Relaxed structures: Pm-3m KMgH3(110) on F-43m ZnSe(110)

1 cell of KMgH3(110) on 1 of ZnSe(110), with [001] along [1-10]; the film is strained by +0.4% and +0.4% in the plane and +0.0% along its normal. The learned potential PET-MAD placed the film on the substrate, for up to three pairs of terminations. DFT then relaxed up to 6 Å on each side of the interface, with the rest of the substrate held and the rest of the film rigid, and the same atoms of each slab alone.

The interface (21 H, 7 K, 7 Mg, 10 Se and 10 Zn atoms), relaxed in r2SCAN+rVV10:
55
Lattice="3.9914 0 0 0 5.6447 0 0 0 53.76" pbc="T T F"
Se 3.988 4.357 7.447
Zn 1.991 3.236 8.079
Zn 0.001 5.633 9.515
Se 1.995 1.408 9.617
Zn 1.997 2.833 11.615
Se 0.001 4.252 11.572
Zn 0 0 13.585
Se 1.996 1.411 13.585
Zn 1.996 2.822 15.581
Se 0 4.234 15.581
Zn 0 0 17.576
Se 1.996 1.411 17.576
Zn 1.996 2.822 19.572
Se 0 4.234 19.572
Zn 0.003 0.001 21.561
Se 1.999 1.407 21.564
Zn 1.998 2.792 23.574
Se 0.004 4.217 23.551
Zn 0.016 0.039 25.462
Se 2.008 1.466 25.606
H 0.09 4.826 26.932
K 2.148 3.408 28.081
Mg 0.169 0.436 28.367
H 2.156 0.441 28.508
H 0.157 1.984 29.511
H 0.161 4.712 29.718
Mg 0.16 3.293 31.026
H 2.156 3.272 31.049
K 2.157 0.464 31.087
H 0.161 1.857 32.426
H 0.161 4.684 32.473
Mg 0.161 0.457 33.857
H 2.157 0.457 33.857
K 2.157 3.279 33.857
H 0.161 1.868 35.262
H 0.161 4.691 35.262
K 2.157 0.457 36.667
Mg 0.161 3.279 36.667
H 2.157 3.279 36.667
H 0.161 1.868 38.072
H 0.161 4.691 38.072
Mg 0.161 0.457 39.477
H 2.157 0.457 39.477
K 2.157 3.279 39.477
H 0.161 1.868 40.882
H 0.161 4.691 40.882
K 2.155 0.482 42.257
Mg 0.161 3.288 42.302
H 2.155 3.275 42.28
H 0.158 4.744 43.556
H 0.158 1.959 43.797
Mg 0.16 0.351 44.969
H 2.153 0.634 44.984
K 2.155 3.373 45.318
H 0.158 4.792 46.326

The strained slab of Pm-3m KMgH3(110) alone (21 H, 7 K and 7 Mg atoms), relaxed in r2SCAN+rVV10:
35
Lattice="3.9914 0 0 0 5.6447 0 0 0 33.6" pbc="T T F"
H 0.161 4.771 7.153
K 2.157 3.383 8.148
Mg 0.162 0.35 8.496
H 2.157 0.629 8.453
H 0.162 1.974 9.632
H 0.162 4.757 9.915
K 2.158 0.487 11.209
Mg 0.163 3.293 11.162
H 2.158 3.283 11.168
H 0.163 1.86 12.549
H 0.163 4.682 12.606
Mg 0.164 0.458 13.982
H 2.159 0.458 13.982
K 2.159 3.28 13.982
H 0.164 1.869 15.387
H 0.164 4.691 15.387
K 2.159 0.458 16.792
Mg 0.164 3.28 16.792
H 2.159 3.28 16.792
H 0.164 1.869 18.197
H 0.164 4.691 18.197
Mg 0.164 0.458 19.602
H 2.159 0.458 19.602
K 2.159 3.28 19.602
H 0.164 1.869 21.007
H 0.164 4.691 21.007
K 2.158 0.483 22.382
Mg 0.163 3.289 22.427
H 2.157 3.276 22.405
H 0.161 4.745 23.681
H 0.16 1.96 23.922
Mg 0.163 0.352 25.094
H 2.155 0.635 25.109
K 2.157 3.374 25.443
H 0.161 4.793 26.451
